Relaxed structures from a DFT study of these cases:
- tetrakis(dimethylamido)hafnium adsorbed on a full inhibitor layer of butanethiol (bound by BuSH → C4H9S* + ½ H2; 5.4 per nm²) on bare Pt(111)
- the reaction Hf(NMe2)4 → C8H23HfN4* + H* (by C-H scission; Hf(NMe2)4 = tetrakis(dimethylamido)hafnium) at a full inhibitor layer of butanethiol (bound by BuSH → C4H9S* + ½ H2; 5.4 per nm²) on bare Pt(111)
- the reaction [C4H9S]* + Hf(NMe2)4 → NMe2* + [C4H9S]Hf(NMe2)3 (Hf(NMe2)4 = tetrakis(dimethylamido)hafnium) at a full inhibitor layer of butanethiol (bound by BuSH → C4H9S* + ½ H2; 5.4 per nm²) on bare Pt(111)
- the reaction Hf(NMe2)4 → Hf(NMe2)3* + NMe2* (Hf(NMe2)4 = tetrakis(dimethylamido)hafnium) at a full inhibitor layer of butanethiol (bound by BuSH → C4H9S* + ½ H2; 5.4 per nm²) on bare Pt(111)
- tetrakis(dimethylamido)hafnium adsorbed on a full inhibitor layer of butanethiol (bound by BuSH → C4H9S* + ½ H2; 5.4 per nm²), less one molecule per cell, on bare Pt(111)
- the reaction Hf(NMe2)4 → C8H23HfN4* + H* (by C-H scission; Hf(NMe2)4 = tetrakis(dimethylamido)hafnium) at a full inhibitor layer of butanethiol (bound by BuSH → C4H9S* + ½ H2; 5.4 per nm²), less one molecule per cell, on bare Pt(111)
- the reaction Hf(NMe2)4 → Hf(NMe2)3* + NMe2* (Hf(NMe2)4 = tetrakis(dimethylamido)hafnium) at a full inhibitor layer of butanethiol (bound by BuSH → C4H9S* + ½ H2; 5.4 per nm²), less one molecule per cell, on bare Pt(111)
- the reaction [C4H9S]* + Hf(NMe2)4 → NMe2* + [C4H9S]Hf(NMe2)3 (Hf(NMe2)4 = tetrakis(dimethylamido)hafnium) at a full inhibitor layer of butanethiol (bound by BuSH → C4H9S* + ½ H2; 5.4 per nm²), less one molecule per cell, on bare Pt(111)

They can include metastable forms and reference structures, such as a clean host or a free molecule. Learned potentials proposed many of the starting structures, and made any amorphous part.

A slab (C40H96HfN4Pt100S8), relaxed in r2SCAN+rVV10 with the first 50 atoms held:
249
Lattice="13.878 0 0 -6.939 12.0187 0 0 0 32.5" pbc="T T F"
Pt 0 1.602 6
Pt 2.776 1.602 6
Pt 5.551 1.602 6
Pt 8.327 1.602 6
Pt 11.102 1.602 6
Pt -1.388 4.006 6
Pt 1.388 4.006 6
Pt 4.163 4.006 6
Pt 6.939 4.006 6
Pt 9.715 4.006 6
Pt -2.776 6.41 6
Pt 0 6.41 6
Pt 2.776 6.41 6
Pt 5.551 6.41 6
Pt 8.327 6.41 6
Pt -4.163 8.814 6
Pt -1.388 8.814 6
Pt 1.388 8.814 6
Pt 4.163 8.814 6
Pt 6.939 8.814 6
Pt -5.551 11.217 6
Pt -2.776 11.217 6
Pt 0 11.217 6
Pt 2.776 11.217 6
Pt 5.551 11.217 6
Pt 1.388 0.801 8.266
Pt 4.163 0.801 8.266
Pt 6.939 0.801 8.266
Pt 9.715 0.801 8.266
Pt 12.49 0.801 8.266
Pt 0 3.205 8.266
Pt 2.776 3.205 8.266
Pt 5.551 3.205 8.266
Pt 8.327 3.205 8.266
Pt 11.102 3.205 8.266
Pt -1.388 5.609 8.266
Pt 1.388 5.609 8.266
Pt 4.163 5.609 8.266
Pt 6.939 5.609 8.266
Pt 9.715 5.609 8.266
Pt -2.776 8.012 8.266
Pt 0 8.012 8.266
Pt 2.776 8.012 8.266
Pt 5.551 8.012 8.266
Pt 8.327 8.012 8.266
Pt -4.163 10.416 8.266
Pt -1.388 10.416 8.266
Pt 1.388 10.416 8.266
Pt 4.163 10.416 8.266
Pt 6.939 10.416 8.266
Pt 2.797 0.025 10.493
Pt 4.196 2.386 10.483
Pt 12.466 2.358 10.475
Pt 0.03 4.776 10.467
Pt 2.784 4.85 10.497
Pt 5.561 4.81 10.503
Pt 8.323 4.756 10.506
Pt 11.089 4.78 10.497
Pt -4.159 7.212 10.466
Pt -1.411 7.178 10.492
Pt 6.879 7.212 10.508
Pt 1.422 7.262 10.526
Pt 0.029 9.614 10.481
Pt 8.306 9.591 10.488
Pt -1.323 11.984 10.539
Pt 6.905 11.989 10.471
Pt 1.453 2.425 10.584
Pt 7.01 2.389 10.594
Pt -2.813 9.661 10.57
Pt 2.804 9.658 10.628
Pt 1.456 12.004 10.598
Pt 4.123 11.977 10.572
Pt 9.73 2.397 10.653
Pt 4.154 7.247 10.718
Pt 5.547 9.6 10.656
Pt 8.306 6.351 12.619
Pt -0.014 1.566 12.706
Pt 5.552 1.61 12.746
Pt 4.131 3.944 12.694
Pt -1.354 3.959 12.7
Pt -0.052 6.347 12.715
Pt -1.384 8.766 12.699
Pt -5.547 11.217 12.673
Pt 11.049 1.589 12.848
Pt -2.729 6.404 12.801
Pt 1.357 8.679 12.8
Pt -4.094 8.815 12.792
Pt -0.064 11.237 12.792
Pt 5.536 11.172 12.848
Pt 2.737 1.593 12.908
Pt 1.36 3.895 12.889
Pt 6.922 3.95 12.904
Pt 9.749 3.941 12.929
Pt 2.816 6.375 12.898
Pt 6.912 8.852 12.883
Pt -2.784 11.175 12.925
Pt 8.326 1.541 12.987
Pt 5.532 6.406 12.951
Pt 4.087 8.845 13.059
S 8.451 8.322 14.539
S 0.902 10.077 14.495
S 11.681 0.325 14.595
S 1.568 5.411 14.568
S 10.264 5.384 14.638
S 3.351 0.333 14.703
S 5.916 4.961 14.705
H -1.237 9.305 15.129
S 8.412 0.966 15.203
N 3.913 9.213 15.152
H 5.906 9.889 15.233
H -0.649 1.976 15.302
H -1.318 5.268 15.421
H 2.181 8.023 15.447
Pt 2.887 11.096 15.375
H 0.729 0.067 15.537
H 5.579 0.956 15.514
H 7.609 6.429 15.587
H 3.721 7.183 15.616
H 5.691 8.182 15.578
H 8.705 3.244 15.702
C 5.26 9.176 15.731
C -0.414 9.723 15.722
C 12.796 1.113 15.82
H 4.362 2.197 15.828
H 11.675 3.781 15.801
C -2.267 4.871 15.79
C 3.193 8.117 15.822
C 4.557 1.12 15.865
H 2.654 3.702 15.886
H 3.555 5.221 15.95
H -3.867 9.536 15.884
H -5.437 10.342 15.927
C 2.559 4.782 16.007
C 7.092 5.555 15.98
C -4.943 9.378 15.993
H 10.17 2.371 16.107
H 7.837 4.769 16.103
H -0.713 10.72 16.06
C 9.082 2.345 16.19
C -0.032 0.148 16.321
H 6.462 11.181 16.446
H 0.198 7.824 16.514
H 12.133 1.459 16.614
H 5.206 9.378 16.805
H 1.854 2.128 16.937
H 3.183 8.293 16.903
C -0.03 8.831 16.879
H -2.759 6.534 17.034
C -2.673 5.448 17.136
C 4.269 0.528 17.244
H 0.802 4.694 17.203
C 1.778 5.18 17.248
H 1.578 6.259 17.216
H 5.647 6.624 17.171
H 9.04 7.591 17.154
C 8.59 8.588 17.243
H 3.22 0.22 17.277
C 6.412 5.849 17.303
H 7.508 8.425 17.278
H 10.196 5.105 17.376
H 0.877 9.216 17.362
H -2.099 11.624 17.379
H 0.277 2.674 17.486
H 4.844 4.4 17.549
H -1.959 8.129 17.543
H 7.495 2.014 17.564
C 8.573 2.192 17.61
C 0.587 0.54 17.653
C 1.083 1.967 17.693
H 6.427 3.769 17.846
H 0.189 11.705 17.812
C -1.166 8.787 17.903
H -5.521 11.878 17.851
C 5.801 4.647 18.008
H 7.176 6.289 17.959
H -1.621 9.778 17.964
H 8.985 1.271 18.056
H 11.23 2.073 18.12
H -0.778 5.652 18.101
H 3.99 2.409 18.205
H -1.448 4.049 18.219
Hf 3.241 11.1 18.161
H 8.357 4.233 18.273
C -1.711 5.111 18.268
H -0.144 0.362 18.447
C 4.517 1.475 18.407
H 5.574 1.744 18.461
H 2.83 3.82 18.539
H -3.776 9.493 18.486
C 8.864 3.319 18.589
H 9.924 3.549 18.573
C 2.471 4.849 18.561
H 3.361 5.469 18.647
H 5.706 8.244 18.638
C -4.832 9.212 18.56
H 1.497 2.216 18.671
H -5.381 10.138 18.748
H 3.411 7.38 18.907
H 6.007 9.976 18.864
C 0.268 11.607 18.898
N 3.976 9.407 18.988
C 11.627 1.724 19.072
H 12.697 1.968 19.095
C 5.386 9.137 19.189
H -0.535 10.95 19.247
N 11.398 0.309 19.265
H 7.024 0.575 19.34
H -0.335 7.342 19.294
C -0.707 8.366 19.29
N 1.562 11.102 19.29
H 2.121 8.497 19.365
C 5.643 4.898 19.502
C 3.185 8.294 19.47
H 9.373 7.317 19.56
H 0.104 9.01 19.63
H 2.975 0.695 19.714
C 4.048 0.9 19.737
C -2.253 5.444 19.651
H 5.083 5.818 19.695
H -2.549 6.491 19.71
C 8.842 8.257 19.73
H 0.716 4.396 19.752
C 1.594 5.046 19.787
H 11.151 2.314 19.867
H 10.747 4.844 19.897
H 1.24 6.077 19.862
H 7.786 8.01 19.859
C 8.446 2.945 20.004
H 5.121 4.081 20.006
H 6.62 5.019 19.975
H -1.517 8.43 20.02
H -2.387 11.976 19.965
H 7.373 2.749 20.063
H 8.965 2.038 20.329
H 5.6 8.952 20.253
H -1.504 5.271 20.427
H 3.398 8.082 20.53
H 12.994 0.134 20.642
H 4.241 1.587 20.565
C 4.969 11.98 20.584
H 8.676 3.74 20.717
H 2.144 4.818 20.704
H -4.676 8.683 20.669
C 1.64 11.007 20.738
H 4.778 10.939 20.829
H 0.84 10.364 21.131
H 2.594 10.586 21.053
H 1.524 11.992 21.213
H 11.442 0.587 21.359

A slab (C32H72Pt100S8), relaxed in r2SCAN+rVV10 with the first 50 atoms held:
212
Lattice="13.878 0 0 -6.939 12.0187 0 0 0 27.5" pbc="T T F"
Pt 0 1.602 6
Pt 2.776 1.602 6
Pt 5.551 1.602 6
Pt 8.327 1.602 6
Pt 11.102 1.602 6
Pt -1.388 4.006 6
Pt 1.388 4.006 6
Pt 4.163 4.006 6
Pt 6.939 4.006 6
Pt 9.715 4.006 6
Pt -2.776 6.41 6
Pt 0 6.41 6
Pt 2.776 6.41 6
Pt 5.551 6.41 6
Pt 8.327 6.41 6
Pt -4.163 8.814 6
Pt -1.388 8.814 6
Pt 1.388 8.814 6
Pt 4.163 8.814 6
Pt 6.939 8.814 6
Pt -5.551 11.217 6
Pt -2.776 11.217 6
Pt 0 11.217 6
Pt 2.776 11.217 6
Pt 5.551 11.217 6
Pt 1.388 0.801 8.266
Pt 4.163 0.801 8.266
Pt 6.939 0.801 8.266
Pt 9.715 0.801 8.266
Pt 12.49 0.801 8.266
Pt 0 3.205 8.266
Pt 2.776 3.205 8.266
Pt 5.551 3.205 8.266
Pt 8.327 3.205 8.266
Pt 11.102 3.205 8.266
Pt -1.388 5.609 8.266
Pt 1.388 5.609 8.266
Pt 4.163 5.609 8.266
Pt 6.939 5.609 8.266
Pt 9.715 5.609 8.266
Pt -2.776 8.012 8.266
Pt 0 8.012 8.266
Pt 2.776 8.012 8.266
Pt 5.551 8.012 8.266
Pt 8.327 8.012 8.266
Pt -4.163 10.416 8.266
Pt -1.388 10.416 8.266
Pt 1.388 10.416 8.266
Pt 4.163 10.416 8.266
Pt 6.939 10.416 8.266
Pt 2.795 0.031 10.496
Pt 4.194 2.404 10.477
Pt 12.482 2.37 10.467
Pt 0.032 4.778 10.462
Pt 5.577 4.818 10.506
Pt 8.335 4.769 10.514
Pt 11.093 4.788 10.504
Pt 2.791 4.864 10.506
Pt -1.42 7.19 10.502
Pt 1.428 7.245 10.508
Pt 6.882 7.216 10.513
Pt 9.712 7.212 10.472
Pt 0.013 9.609 10.489
Pt 8.296 9.591 10.501
Pt -1.345 11.991 10.535
Pt 6.92 12.006 10.461
Pt 1.462 2.439 10.594
Pt 7.015 2.406 10.598
Pt 5.551 9.587 10.618
Pt -2.823 9.663 10.581
Pt 2.793 9.666 10.611
Pt 1.428 12.009 10.608
Pt 4.117 11.992 10.556
Pt 9.736 2.408 10.662
Pt 4.154 7.246 10.708
Pt 8.294 6.363 12.644
Pt 0.021 1.605 12.724
Pt 5.542 1.634 12.721
Pt -1.337 3.984 12.707
Pt 4.157 3.974 12.685
Pt -0.052 6.333 12.703
Pt -1.416 8.766 12.733
Pt -5.556 11.228 12.68
Pt 11.106 1.644 12.822
Pt -2.739 6.414 12.826
Pt 1.336 8.607 12.756
Pt -4.143 8.803 12.793
Pt -0.161 11.236 12.794
Pt 5.59 11.17 12.752
Pt 2.757 1.627 12.917
Pt 1.375 3.948 12.903
Pt 6.957 3.958 12.928
Pt 5.506 6.434 12.947
Pt 6.834 8.848 12.944
Pt -2.853 11.163 12.945
Pt 8.333 1.546 12.975
Pt 9.765 3.963 12.956
Pt 2.844 6.407 12.964
Pt 4.002 9.012 13.019
S 0.954 10.055 14.347
S 11.722 0.253 14.477
S 8.39 8.311 14.537
Pt 2.887 11.104 14.622
S 3.321 0.36 14.726
S 5.956 5.023 14.704
S 1.706 5.374 14.665
S 10.288 5.383 14.688
S 8.474 0.918 15.159
H 5.648 0.789 15.304
H -1.251 5.21 15.309
H 3.229 3.633 15.367
H -0.202 0.953 15.588
H -0.786 9.104 15.634
H 10.401 2.26 15.669
C 4.693 0.936 15.813
C -2.187 4.933 15.797
H 7.984 5.72 15.85
H 6.714 6.947 15.836
H -3.849 9.482 15.78
H -5.36 10.389 15.835
H -2.191 3.851 15.948
C 2.805 4.507 15.864
C -4.927 9.394 15.937
C 0.15 9.599 15.911
C 12.714 0.59 15.963
H 4.555 2.008 15.98
C 6.918 5.892 16.015
H 8.892 3.047 16.093
H 3.616 5.203 16.089
C 9.437 2.102 16.152
H 6.485 10.622 16.279
H 1.123 7.736 16.361
H -0.068 10.562 16.383
H 12.207 1.405 16.489
H 2.074 9.166 16.742
H 1.133 3.56 16.833
C 1.061 8.748 16.778
C 5.878 11.357 16.816
H -2.478 6.762 16.888
H 4.882 10.912 16.917
H -2.238 11.09 16.882
C 4.588 0.139 17.105
C 2.008 4.162 17.106
C -2.406 5.687 17.101
H 8.838 7.621 17.131
H 6.574 3.348 17.226
C 8.634 8.692 17.248
H 1.504 0.042 17.404
C 6.485 5.492 17.415
H 3.581 0.252 17.52
H 1.62 5.087 17.543
H 10.504 5.398 17.53
H 5.393 5.539 17.505
H 7.563 8.776 17.472
H 9.979 0.571 17.555
C 9.552 1.582 17.578
H 8.08 4.111 17.693
H 6.615 0.382 17.783
H 0.601 1.488 17.819
H 3.003 2.394 17.829
H -0.38 5.922 17.753
C 6.999 4.134 17.863
H 8.547 1.479 18.002
C 0.806 0.462 18.132
H 11.414 2.533 18.109
C 2.85 3.43 18.149
C -1.294 5.442 18.115
H 6.875 6.258 18.1
C 5.601 0.559 18.16
H 3.845 3.885 18.189
H -1.071 4.37 18.164
C 0.57 8.72 18.221
H -3.355 9.082 18.185
C 6.466 11.656 18.195
H 5.52 1.638 18.32
H -0.453 8.327 18.255
C -4.418 9.207 18.423
C 10.391 2.467 18.495
H 10 3.49 18.481
H 0.515 9.749 18.593
H -4.574 10.281 18.557
H 6.655 10.707 18.707
H 12.66 0.169 18.798
H 1.53 6.862 18.8
H 1.306 0.509 19.101
C 1.475 7.901 19.131
H 2.492 8.302 19.126
C 6.722 3.851 19.333
H -1.504 10.764 19.341
H 1.202 3.068 19.517
C 2.219 3.467 19.535
H 5.65 3.862 19.55
C -1.648 5.952 19.505
H -1.892 7.017 19.487
C -1.554 11.847 19.478
H 7.109 2.876 19.636
H 9.296 7.392 19.596
C -4.749 8.466 19.712
H 4.399 0.06 19.891
C 10.414 1.952 19.928
H 2.162 4.494 19.905
H -2.52 5.424 19.9
H 10.788 0.926 19.971
H 7.192 4.608 19.966
H 8.08 8.609 19.987
H 6.133 0.106 20.223
H -0.823 5.809 20.206
H 1.116 7.904 20.162
H 2.794 2.882 20.256
H 9.409 1.953 20.357
H -4.135 8.812 20.546
H 11.051 2.568 20.566
